Relaxed structures from a DFT study of Cl on O's site in amorphous InGaZnO4 (cooled at 270 K/ps)

They can include metastable forms and reference structures, such as a clean host or a free molecule. Learned potentials proposed many of the starting structures, and made any amorphous part.

A periodic cell (1 Cl, 24 Ga, 24 In, 95 O and 24 Zn atoms, charge +1), relaxed in r2SCAN:
168
Lattice="12.8965 0 0 0 12.8965 0 0 0 12.8965" pbc="T T T"
In 6.267 8.239 0.012
O 0.559 0.496 0.111
O 0.601 4.591 0.119
In 8.736 0.341 0.162
O 6.178 2.42 0.327
In 12.892 2.501 0.297
Zn 5.494 4.435 0.375
Ga 3.161 7.416 0.505
In 3.355 11.052 0.55
O 6.863 5.901 0.61
O 10.467 9.335 0.575
Zn 8.664 9.994 0.776
O 5.153 10.123 0.792
Ga 0.045 11.846 0.889
O 9.905 6.036 1.125
In 11.883 5.356 1.226
O 4.78 7.505 1.3
Zn 3.414 1.894 1.462
O 8.943 1.95 1.48
O 4.359 12.875 1.533
O 4.145 4 1.638
In 2.18 4.69 1.583
O 1.661 11.312 1.646
In 6.31 11.678 1.622
O 11.553 3.339 1.715
O 1.889 6.757 1.696
O 7.309 8.969 1.702
O 8.517 11.745 1.692
O 1.537 2.615 1.808
O 11.548 11.516 1.984
In 7.029 2.371 2.169
O 0.025 8.956 2.222
Ga 11.199 9.751 2.278
Zn 6.524 6.058 2.467
Zn 4.955 9.045 2.608
Ga 10.249 2.543 2.651
O 6.804 0.488 2.995
Zn 0.694 7.303 3.131
Zn 1.443 10.097 3.075
O 12.04 6.07 3.185
Zn 10.144 6.8 3.247
O 3.168 9.214 3.345
O 6.709 3.943 3.401
O 8.18 6.551 3.428
Zn 8.021 8.528 3.393
O 10.073 8.82 3.448
O 10.535 0.926 3.519
O 3.601 2.01 3.513
O 5.441 11.09 3.529
O 5.109 6.024 3.723
In 8.738 12.613 3.675
In 4.714 0.197 3.8
In 4.56 3.99 3.824
O 2.247 4.529 3.758
In 1.521 2.446 3.924
O 9.64 3.516 4.101
O 0.809 0.343 4.22
O 6.17 8.613 4.428
O 8.181 10.651 4.386
Ga 12.002 0.86 4.633
O 12.388 2.838 4.679
Zn 11.742 4.792 4.699
In 8.175 4.933 4.791
Ga 6.405 10.402 4.941
Cl 11.467 11.356 4.869
O 1.344 7.633 4.994
Ga 2.981 8.818 5.09
O 1.227 10.282 5.091
O 5.454 1.646 5.229
Ga 5.597 6.987 5.202
O 10.194 5.888 5.253
O 3.433 12.538 5.428
O 8.478 0.843 5.475
In 2.383 5.596 5.535
Ga 1.648 12.105 5.45
In 9.648 9.821 5.639
O 3.837 7.214 5.741
In 9.819 2.393 5.941
O 4.003 4.105 5.945
Zn 3.719 2.046 5.986
O 11.45 8.652 6.003
Ga 0.358 8.872 6.045
O 1.693 2.329 6.108
O 6.915 6.088 6.111
Ga 6.972 1.682 6.167
O 0.314 5.033 6.183
O 11.458 1.018 6.41
O 7.841 3.378 6.419
Ga 10.492 7.149 6.519
O 6.157 11.169 6.536
Ga 12.89 3.164 6.618
O 8.904 8.101 6.552
O 3.421 9.648 6.661
Zn 4.252 11.386 6.874
O 11.03 3.678 7.02
O 9.333 11.209 7.152
O 1.216 12.434 7.207
In 11.079 12.172 7.533
Zn 6.878 4.67 7.62
Zn 3.841 7.944 7.605
O 2.545 5.628 7.656
Ga 7.62 7.373 7.672
Zn 7.539 11.847 7.695
O 6.73 0.943 7.815
O 5.838 7.925 7.772
O 0.699 8.26 7.771
Zn 1.856 1.292 7.904
Ga 3.78 4.18 7.906
O 3.764 2.164 8.008
In 0.556 6.173 8.003
O 11.277 6.699 8.168
O 8.41 5.736 8.292
O 0.478 2.74 8.454
O 12.289 10.737 8.524
O 5.305 4.888 8.608
In 10.236 4.864 8.578
O 4.188 12.4 8.6
Ga 5.174 1.079 8.754
Ga 1.048 11.492 8.807
O 10.619 0.467 9.185
O 7.75 8.527 9.207
In 12.11 8.744 9.264
O 3.8 7.773 9.507
Ga 5.817 8.506 9.571
O 2.32 10.431 9.564
O 7.81 11.908 9.589
O 0.955 0.234 9.71
O 3.047 4.089 9.794
O 10.679 3.443 9.928
Ga 1.257 3.782 9.865
O 0.329 5.338 9.894
In 12.077 1.711 9.998
Ga 3.92 11.236 9.99
Ga 9.155 0.018 10.198
O 5.382 10.191 10.239
In 4.449 5.921 10.43
O 5.471 1.632 10.474
Zn 2.399 8.649 10.452
O 10.522 9.123 10.531
O 0.581 8.148 10.742
Ga 8.769 8.505 10.666
Zn 4.083 2.979 10.986
O 0.855 2.514 11.127
O 5.891 7.387 11.069
Zn 6.912 11.12 11.089
O 8.522 1.533 11.164
Zn 6.894 2.858 11.375
Ga 9.794 2.914 11.447
O 5.423 4.329 11.387
In 1.957 0.629 11.501
Zn 0.856 6.154 11.61
O 9.098 6.933 11.575
O 3.533 12.088 11.603
O 9.747 12.034 11.736
Zn 10.923 10.571 11.825
O 7.805 9.536 11.92
O 11.188 1.902 12.029
O 8.493 4.043 11.964
O 2.878 6.26 11.964
O 12.779 10.719 12.282
Zn 5.166 0.768 12.394
O 3.412 1.837 12.385
O 6.737 12.46 12.556
Zn 10.521 7.568 12.697
O 2.558 9.056 12.655
Ga 8.525 5.655 12.795
O 12.348 7.018 12.853
In 0.461 8.843 12.893

A periodic cell (1 Cl, 24 Ga, 24 In, 95 O and 24 Zn atoms, charge +1), relaxed in HSE06:
168
Lattice="12.8965 0 0 0 12.8965 0 0 0 12.8965" pbc="T T T"
In 6.261 8.25 0.006
O 0.551 0.498 0.112
O 0.597 4.583 0.143
In 8.705 0.339 0.168
O 6.183 2.438 0.333
In 12.893 2.5 0.297
Zn 5.482 4.439 0.376
Ga 3.153 7.408 0.494
In 3.36 11.049 0.545
O 6.87 5.873 0.61
O 10.451 9.337 0.587
Zn 8.641 9.988 0.798
O 5.159 10.146 0.811
Ga 0.057 11.843 0.899
O 9.91 6.009 1.1
In 11.871 5.339 1.222
O 4.775 7.519 1.269
Zn 3.407 1.893 1.47
O 8.934 1.939 1.481
O 4.121 4 1.636
In 2.161 4.675 1.608
O 1.678 11.315 1.641
In 6.282 11.721 1.629
O 4.35 12.888 1.556
O 11.545 3.323 1.708
O 1.908 6.734 1.697
O 7.309 8.912 1.696
O 8.482 11.749 1.698
O 1.531 2.607 1.825
O 11.575 11.503 2.004
In 7.033 2.381 2.168
O 0.036 8.951 2.214
Ga 11.21 9.744 2.278
Zn 6.558 6.061 2.464
Ga 10.248 2.526 2.647
Zn 4.963 9.04 2.602
O 6.802 0.513 2.994
Zn 0.696 7.292 3.118
Zn 1.46 10.09 3.066
O 12.043 6.052 3.17
Zn 10.159 6.797 3.27
O 6.691 3.929 3.407
O 8.199 6.532 3.435
Zn 8.03 8.514 3.396
O 10.078 8.814 3.439
O 3.183 9.214 3.357
O 10.522 0.913 3.526
O 3.607 2.029 3.546
O 5.469 11.116 3.538
O 5.122 6.035 3.701
In 8.717 12.616 3.678
In 4.709 0.203 3.815
In 4.545 4.02 3.804
O 2.239 4.527 3.773
In 1.52 2.435 3.935
O 9.621 3.498 4.09
O 0.803 0.344 4.24
O 6.182 8.617 4.427
O 8.201 10.658 4.4
Ga 11.992 0.847 4.639
O 12.387 2.824 4.681
Zn 11.749 4.791 4.705
In 8.17 4.919 4.788
Ga 6.422 10.405 4.939
Cl 11.475 11.346 4.884
O 1.347 7.627 4.992
Ga 2.979 8.806 5.093
O 1.22 10.271 5.092
Ga 5.601 6.985 5.183
O 5.454 1.593 5.264
O 10.193 5.881 5.251
O 3.427 12.492 5.401
O 8.474 0.843 5.471
In 2.381 5.592 5.543
Ga 1.646 12.09 5.452
O 3.844 7.205 5.736
In 9.656 9.828 5.654
In 9.815 2.384 5.918
O 4.015 4.126 5.937
Zn 3.733 2.091 5.973
O 11.445 8.641 5.982
Ga 0.35 8.862 6.035
O 1.693 2.345 6.105
O 6.917 6.089 6.09
Ga 6.978 1.675 6.178
O 0.307 5.032 6.185
O 11.431 0.999 6.406
O 7.839 3.373 6.411
Ga 10.491 7.146 6.513
O 6.169 11.142 6.543
Ga 12.889 3.169 6.612
O 8.912 8.107 6.555
O 3.42 9.641 6.654
Zn 4.262 11.384 6.862
O 11.02 3.661 6.996
O 9.345 11.206 7.16
O 1.245 12.437 7.21
In 11.07 12.177 7.548
Zn 6.866 4.692 7.603
O 2.516 5.605 7.646
Zn 3.877 7.961 7.597
Ga 7.637 7.384 7.682
Zn 7.542 11.839 7.71
O 6.737 0.946 7.827
O 5.86 7.925 7.789
O 0.655 8.247 7.766
Zn 1.861 1.303 7.889
Ga 3.774 4.188 7.91
O 3.772 2.172 7.999
In 0.538 6.168 8.002
O 11.268 6.662 8.147
O 8.409 5.738 8.28
O 0.471 2.742 8.449
In 10.222 4.846 8.538
O 12.302 10.755 8.521
O 5.294 4.898 8.606
O 4.205 12.399 8.604
Ga 5.175 1.085 8.749
Ga 1.058 11.511 8.808
O 10.645 0.452 9.212
O 7.758 8.524 9.223
In 12.125 8.778 9.276
O 3.806 7.771 9.499
Ga 5.827 8.511 9.581
O 2.32 10.439 9.563
O 7.84 11.907 9.602
O 0.968 0.244 9.717
O 3.041 4.085 9.785
O 10.655 3.431 9.882
Ga 1.257 3.781 9.856
O 0.339 5.338 9.889
In 12.083 1.726 9.994
Ga 3.917 11.242 9.992
Ga 9.175 0.02 10.22
O 5.378 10.195 10.239
In 4.449 5.932 10.424
Zn 2.402 8.646 10.445
O 5.47 1.649 10.466
O 10.526 9.144 10.517
O 0.576 8.164 10.741
Ga 8.78 8.521 10.676
Zn 4.076 2.987 10.986
O 0.859 2.518 11.123
O 5.88 7.399 11.077
Zn 6.914 11.125 11.087
O 8.528 1.53 11.175
Zn 6.89 2.881 11.372
Ga 9.791 2.917 11.414
O 5.4 4.345 11.389
In 1.948 0.63 11.51
Zn 0.849 6.151 11.612
O 9.097 6.956 11.591
O 3.508 12.079 11.606
Zn 10.91 10.571 11.849
O 9.753 12.054 11.767
O 8.499 4.056 11.92
O 2.869 6.287 11.933
O 7.802 9.544 11.924
O 11.207 1.949 12.002
O 12.768 10.711 12.306
Zn 5.168 0.796 12.383
O 3.406 1.829 12.379
O 6.722 12.473 12.561
Zn 10.52 7.562 12.729
O 2.548 9.056 12.67
Ga 8.522 5.653 12.774
O 12.357 7.019 12.864
In 0.462 8.842 12.886

A periodic cell (24 Ga, 24 In, 96 O and 24 Zn atoms), relaxed in r2SCAN:
168
Lattice="12.8965 0 0 0 12.8965 0 0 0 12.8965" pbc="T T T"
O 12.259 7.1 0.045
In 6.3 8.167 0.04
In 8.69 0.35 0.093
O 0.629 0.55 0.063
O 0.612 4.657 0.127
Zn 10.419 7.709 0.143
In 0.432 8.881 0.141
In 0.014 2.55 0.216
O 6.216 2.419 0.336
Zn 5.461 4.377 0.399
Ga 3.137 7.413 0.521
In 3.428 11.036 0.512
O 6.839 5.828 0.654
O 10.516 9.547 0.77
Zn 8.63 9.983 0.795
O 5.212 10.098 0.829
Ga 0.212 11.904 0.862
In 11.882 5.381 1.24
O 9.874 5.997 1.222
O 8.943 2.001 1.313
O 4.751 7.503 1.312
O 4.383 0.002 1.498
Zn 3.369 1.892 1.467
O 11.571 3.348 1.644
O 4.085 3.95 1.645
O 1.767 11.283 1.63
In 6.308 11.705 1.63
In 2.138 4.705 1.661
O 1.845 6.795 1.726
O 7.402 8.808 1.669
O 8.519 11.748 1.653
O 1.493 2.612 1.788
In 7.09 2.334 2.195
O 11.894 11.702 2.179
O 12.855 9.073 2.351
Ga 10.253 2.509 2.505
Zn 6.507 5.922 2.523
Zn 4.871 9.028 2.613
Ga 11.133 9.941 2.58
O 6.826 0.446 2.998
O 12.034 6.109 3.191
Zn 0.64 7.394 3.166
Zn 1.405 10.216 3.166
Zn 10.068 6.71 3.257
O 10.502 0.899 3.414
O 6.647 3.9 3.389
Zn 7.948 8.456 3.441
O 3.082 9.227 3.381
O 3.488 1.948 3.544
O 8.109 6.461 3.52
O 10.005 8.661 3.464
O 5.36 11.088 3.522
O 5.007 5.939 3.709
In 8.74 12.416 3.722
In 4.7 0.199 3.804
In 4.501 3.89 3.838
O 2.165 4.469 3.792
In 1.313 2.304 3.881
O 0.754 0.164 4.042
O 9.536 3.399 3.951
Ga 11.842 12.577 3.965
O 10.619 11.138 4.149
O 5.981 8.554 4.379
O 8 10.466 4.351
O 12.322 2.953 4.681
Zn 11.81 4.837 4.665
In 8.185 4.808 4.848
Ga 6.267 10.326 4.949
O 1.314 7.677 5.043
Ga 2.993 8.694 5.085
O 0.872 10.453 5.113
O 5.484 1.658 5.198
Ga 5.552 6.895 5.164
O 10.195 5.762 5.329
O 8.531 0.813 5.416
In 10.308 1.996 5.434
O 3.381 12.555 5.424
In 9.671 9.799 5.5
Ga 1.563 12.194 5.475
In 2.343 5.539 5.556
O 3.816 7.145 5.792
O 11.572 0.298 5.864
Zn 3.701 1.996 5.948
O 1.646 2.211 6.042
O 3.954 4.067 5.96
O 11.444 8.667 5.995
Ga 7.065 1.712 6.114
O 6.88 6.097 6.114
Ga 0.344 8.935 6.102
O 0.277 5.038 6.22
O 7.752 3.419 6.43
Ga 10.48 7.149 6.499
O 8.896 8.091 6.524
O 6.063 11.098 6.55
Ga 0.041 3.161 6.556
O 3.285 9.631 6.626
Zn 4.158 11.383 6.855
O 11.047 3.203 6.987
O 9.3 11.145 7.051
O 1.334 12.443 7.27
In 11.04 12.084 7.49
Zn 6.804 4.657 7.604
Ga 7.617 7.341 7.64
Zn 3.854 7.978 7.626
Zn 7.516 11.82 7.625
O 6.727 0.89 7.728
O 2.477 5.575 7.674
O 5.844 7.97 7.791
O 0.625 8.26 7.828
Zn 1.893 1.311 7.92
Ga 3.761 4.175 7.91
O 3.773 2.158 7.989
In 0.489 6.169 8.028
O 11.229 6.512 8.084
In 10.132 4.631 8.23
O 8.375 5.681 8.27
O 0.548 2.785 8.428
O 12.306 10.738 8.53
O 5.258 4.944 8.607
O 4.189 12.396 8.593
Ga 5.204 1.067 8.71
Ga 1.054 11.507 8.832
O 10.648 0.473 9.082
O 7.784 8.439 9.241
In 12.139 8.793 9.366
O 3.781 7.787 9.521
O 7.859 11.898 9.529
Ga 5.855 8.498 9.591
O 2.315 10.428 9.592
O 0.928 0.248 9.728
O 10.669 3.453 9.803
O 3.073 4.093 9.805
In 12.087 1.759 9.913
Ga 1.28 3.835 9.861
O 0.362 5.383 9.944
Ga 3.934 11.225 9.975
Ga 9.183 0.055 10.121
O 5.405 10.193 10.225
O 5.501 1.64 10.431
In 4.427 5.927 10.44
Zn 2.406 8.646 10.527
O 10.525 9.183 10.579
Ga 8.792 8.52 10.709
O 0.578 8.179 10.844
Zn 4.122 2.973 10.955
Zn 6.942 11.139 11.042
O 8.531 1.569 11.081
O 0.883 2.547 11.095
O 5.873 7.384 11.091
Ga 9.806 2.959 11.344
In 2.009 0.672 11.449
Zn 6.914 2.892 11.371
O 5.429 4.338 11.4
O 3.554 12.092 11.581
Zn 0.817 6.218 11.653
O 9.79 12.109 11.683
O 9.055 7.085 11.826
O 11.217 1.967 11.935
O 8.523 4.097 11.898
O 7.806 9.588 11.916
Zn 10.911 10.617 11.899
O 2.863 6.293 11.964
O 12.774 10.743 12.344
Zn 5.183 0.8 12.407
O 3.443 1.856 12.374
O 6.724 12.461 12.524
O 2.541 9.067 12.687
Ga 8.517 5.641 12.847

A periodic cell (1 Cl, 24 Ga, 24 In, 95 O and 24 Zn atoms, charge -1), relaxed in r2SCAN:
168
Lattice="12.8965 0 0 0 12.8965 0 0 0 12.8965" pbc="T T T"
In 8.771 0.312 0.129
O 0.649 4.608 0.104
In 6.268 8.21 0.059
In 0.024 2.526 0.219
O 6.197 2.444 0.336
Zn 5.521 4.46 0.416
O 10.533 9.358 0.409
Ga 3.127 7.426 0.545
In 3.383 11.035 0.557
O 6.91 5.907 0.656
Ga 0.081 11.862 0.736
O 5.178 10.108 0.815
Zn 8.707 9.866 0.858
O 9.919 5.976 1.007
In 11.91 5.31 1.233
O 4.754 7.497 1.316
O 8.994 1.939 1.42
Zn 3.409 1.892 1.458
O 4.377 12.842 1.534
In 2.198 4.688 1.609
O 1.654 11.347 1.593
In 6.351 11.65 1.638
O 11.626 3.293 1.685
O 4.167 3.999 1.665
O 1.868 6.751 1.748
O 11.485 11.587 1.676
O 8.533 11.673 1.713
O 1.538 2.609 1.754
O 7.289 8.912 1.812
In 7.106 2.361 2.158
O 0.035 9.014 2.165
Ga 11.206 9.839 2.167
Ga 10.275 2.568 2.639
Zn 6.666 6.008 2.553
Zn 5.035 9.019 2.651
Zn 10.053 6.81 2.872
O 6.834 0.478 2.968
Zn 1.451 10.123 3.035
Zn 0.561 7.318 3.108
O 10.05 8.743 3.07
O 11.915 6.066 3.206
O 3.203 9.276 3.322
O 6.777 3.932 3.403
O 10.493 0.954 3.512
O 3.531 1.963 3.46
O 8.25 6.583 3.565
Zn 8.114 8.621 3.561
O 5.528 11.105 3.584
In 4.733 0.206 3.75
O 5.157 5.987 3.728
In 8.793 12.53 3.682
In 4.602 3.93 3.844
O 9.779 3.856 3.823
O 2.231 4.48 3.756
In 1.459 2.383 3.863
O 0.752 0.277 4.199
Cl 11.222 11.232 4.447
O 6.141 8.623 4.503
O 8.257 10.57 4.609
Ga 11.928 0.787 4.658
O 12.379 2.731 4.652
Zn 11.457 4.661 4.671
In 8.274 4.888 4.87
O 1.331 7.644 4.933
Ga 2.978 8.807 5.048
O 1.188 10.294 5.05
Ga 6.433 10.406 5.038
O 5.407 1.845 5.058
Ga 5.59 6.962 5.214
O 8.364 0.876 5.368
Ga 1.659 12.102 5.415
O 3.462 12.58 5.386
In 2.331 5.586 5.499
O 3.811 7.203 5.738
O 10.112 5.654 5.82
O 3.979 4.117 5.933
O 11.424 8.702 5.891
Ga 6.906 1.81 6.028
Zn 3.671 2.038 5.955
Ga 0.333 8.878 6.009
O 1.679 2.276 6.057
O 0.234 5.008 6.138
O 6.915 6.082 6.134
In 9.617 10.148 6.249
O 11.499 0.679 6.452
Ga 0.009 3.141 6.526
O 7.886 3.378 6.473
Ga 10.472 7.277 6.493
O 8.867 8.202 6.566
O 3.463 9.679 6.591
O 6.189 11.272 6.595
In 9.707 1.869 6.678
O 11.039 3.407 6.934
Zn 4.243 11.439 6.866
O 1.417 12.359 7.197
Zn 6.865 4.671 7.646
O 2.469 5.564 7.623
Zn 3.849 8.012 7.592
O 6.445 1.164 7.676
Ga 7.612 7.368 7.675
O 0.724 8.206 7.701
O 5.835 7.95 7.787
In 10.895 12.001 7.776
Zn 7.34 12.271 7.808
Zn 1.812 1.265 7.892
Ga 3.755 4.2 7.883
O 3.653 2.21 7.99
In 0.487 6.136 7.955
O 9.09 0.451 8.056
In 10.184 4.855 8.205
O 11.264 6.767 8.171
O 0.486 2.772 8.406
O 8.345 5.753 8.377
O 12.43 10.629 8.481
O 5.278 4.888 8.604
O 4.231 12.4 8.629
Ga 5.024 1.177 8.777
Ga 1.122 11.466 8.793
O 7.75 8.538 9.216
In 12.149 8.696 9.25
O 3.796 7.761 9.489
O 11.06 0.036 9.649
O 1.138 0.249 9.626
O 10.515 3.351 9.608
Ga 5.837 8.507 9.598
O 2.393 10.404 9.577
O 7.759 11.816 9.608
Ga 1.284 3.805 9.808
O 3.068 4.133 9.817
In 12.111 1.749 9.941
O 0.326 5.338 9.88
Ga 9.156 0.059 10.018
Ga 3.973 11.231 10.017
O 5.392 10.156 10.328
In 4.443 5.932 10.436
O 10.521 9.177 10.44
O 5.433 1.671 10.484
Zn 2.429 8.645 10.482
O 0.605 8.111 10.739
Ga 8.791 8.54 10.662
O 8.531 1.527 11.09
O 0.915 2.526 11.065
Zn 4.07 3.038 11.051
O 5.889 7.375 11.091
Ga 9.755 2.96 11.233
Zn 6.974 11.095 11.162
In 2.021 0.644 11.445
Zn 6.889 2.848 11.367
O 5.424 4.364 11.426
O 9.121 6.942 11.524
Zn 0.872 6.145 11.6
O 3.582 12.096 11.623
Zn 10.936 10.679 11.726
O 9.569 11.959 11.662
O 8.46 4.062 11.841
O 11.215 2.123 11.908
O 2.881 6.287 11.981
O 7.805 9.472 11.984
O 12.832 10.733 12.127
Zn 5.184 0.77 12.422
O 3.435 1.842 12.404
Zn 10.556 7.559 12.631
O 6.742 12.477 12.59
Ga 8.507 5.653 12.693
O 2.542 9.061 12.67
In 0.422 8.866 12.844
O 0.56 0.526 12.879
O 12.368 7 12.872

A periodic cell (1 Cl, 24 Ga, 24 In, 95 O and 24 Zn atoms, charge -1), relaxed in HSE06:
168
Lattice="12.8965 0 0 0 12.8965 0 0 0 12.8965" pbc="T T T"
In 8.751 0.307 0.127
O 0.648 4.598 0.124
In 6.264 8.221 0.058
In 0.024 2.522 0.223
O 6.193 2.456 0.34
Zn 5.511 4.462 0.418
O 10.514 9.353 0.418
Ga 3.125 7.418 0.532
In 3.389 11.034 0.553
O 6.914 5.887 0.661
Ga 0.093 11.855 0.744
O 5.184 10.132 0.834
Zn 8.69 9.867 0.872
O 9.928 5.971 0.995
In 11.902 5.298 1.218
O 4.75 7.514 1.291
O 8.978 1.924 1.417
Zn 3.398 1.89 1.467
In 2.182 4.675 1.635
O 1.671 11.343 1.587
In 6.332 11.688 1.646
O 4.371 12.854 1.552
O 11.608 3.286 1.665
O 4.145 4.005 1.665
O 1.885 6.73 1.742
O 11.507 11.566 1.688
O 8.507 11.681 1.717
O 1.525 2.604 1.775
O 7.288 8.873 1.805
In 7.101 2.361 2.155
O 0.045 9.003 2.153
Ga 11.217 9.823 2.161
Ga 10.266 2.558 2.626
Zn 6.691 6.002 2.556
Zn 5.039 9.02 2.646
Zn 10.061 6.804 2.866
O 6.833 0.495 2.97
Zn 1.464 10.111 3.028
Zn 0.571 7.303 3.094
O 10.054 8.737 3.064
O 11.924 6.049 3.18
O 3.213 9.272 3.335
O 6.761 3.914 3.403
O 10.486 0.951 3.506
O 3.534 1.98 3.482
O 8.264 6.566 3.571
Zn 8.118 8.61 3.555
O 5.547 11.129 3.593
O 5.17 5.989 3.717
In 8.784 12.535 3.683
In 4.726 0.212 3.765
O 9.765 3.845 3.807
In 4.594 3.949 3.832
O 2.223 4.481 3.771
In 1.461 2.379 3.879
O 0.745 0.284 4.216
Cl 11.218 11.233 4.437
O 6.152 8.63 4.502
O 8.271 10.579 4.619
Ga 11.919 0.792 4.655
O 12.381 2.733 4.655
Zn 11.447 4.65 4.653
In 8.278 4.879 4.873
O 1.337 7.637 4.931
O 1.178 10.287 5.048
Ga 6.449 10.412 5.035
O 5.405 1.806 5.08
Ga 2.98 8.793 5.051
Ga 5.599 6.963 5.199
O 8.367 0.878 5.368
Ga 1.649 12.092 5.418
O 3.449 12.546 5.368
In 2.333 5.581 5.508
O 3.822 7.193 5.731
O 10.115 5.657 5.797
O 3.988 4.125 5.925
O 11.424 8.686 5.879
Ga 6.907 1.8 6.035
Zn 3.673 2.07 5.951
Ga 0.329 8.866 5.995
O 1.673 2.286 6.062
O 6.922 6.09 6.121
O 0.235 5.008 6.155
In 9.652 10.143 6.233
O 11.479 0.673 6.44
Ga -0.001 3.15 6.528
O 7.874 3.375 6.461
Ga 10.475 7.266 6.498
O 8.888 8.213 6.591
O 3.458 9.667 6.588
O 6.196 11.257 6.598
In 9.702 1.859 6.679
O 11.022 3.399 6.937
Zn 4.25 11.432 6.855
O 1.409 12.354 7.197
Zn 6.861 4.692 7.632
O 2.46 5.553 7.615
Zn 3.881 8.015 7.584
O 6.449 1.161 7.685
Ga 7.627 7.38 7.683
O 0.688 8.201 7.696
O 5.854 7.951 7.802
In 10.89 12.005 7.774
Zn 7.34 12.267 7.824
Zn 1.807 1.264 7.887
Ga 3.753 4.204 7.887
O 3.657 2.214 7.985
In 0.486 6.137 7.958
O 9.092 0.457 8.058
In 10.185 4.851 8.203
O 11.264 6.744 8.164
O 0.474 2.769 8.408
O 8.357 5.755 8.356
O 12.422 10.645 8.517
O 5.272 4.893 8.604
O 4.241 12.398 8.63
Ga 5.021 1.179 8.773
Ga 1.121 11.473 8.799
O 7.752 8.531 9.234
In 12.153 8.711 9.257
O 3.805 7.755 9.482
O 11.066 0.072 9.624
O 1.168 0.251 9.629
O 10.512 3.371 9.611
Ga 5.842 8.511 9.607
O 2.392 10.408 9.576
O 7.79 11.812 9.619
Ga 1.285 3.797 9.802
O 3.063 4.127 9.809
In 12.101 1.776 9.943
O 0.342 5.335 9.871
Ga 9.171 0.071 10.021
Ga 3.965 11.238 10.017
O 5.387 10.165 10.319
In 4.446 5.939 10.431
O 5.427 1.68 10.478
Zn 2.429 8.639 10.468
O 10.527 9.161 10.451
O 0.602 8.119 10.732
Ga 8.792 8.544 10.675
O 8.536 1.533 11.092
O 0.91 2.524 11.062
Zn 4.065 3.042 11.052
O 5.876 7.389 11.102
Ga 9.752 2.966 11.229
Zn 6.968 11.099 11.156
Zn 6.885 2.862 11.37
O 5.407 4.376 11.428
In 2.009 0.644 11.454
O 9.111 6.952 11.539
Zn 0.872 6.139 11.598
O 3.562 12.088 11.627
Zn 10.926 10.666 11.747
O 9.606 11.998 11.672
O 8.464 4.07 11.835
O 11.228 2.159 11.896
O 2.877 6.308 11.953
O 7.8 9.48 11.986
O 12.826 10.72 12.15
Zn 5.18 0.788 12.415
O 3.423 1.836 12.4
Zn 10.565 7.556 12.628
O 6.734 12.485 12.593
Ga 8.506 5.654 12.693
O 2.538 9.059 12.68
In 0.433 8.86 12.835
O 0.559 0.525 12.888
O 12.379 6.999 12.87
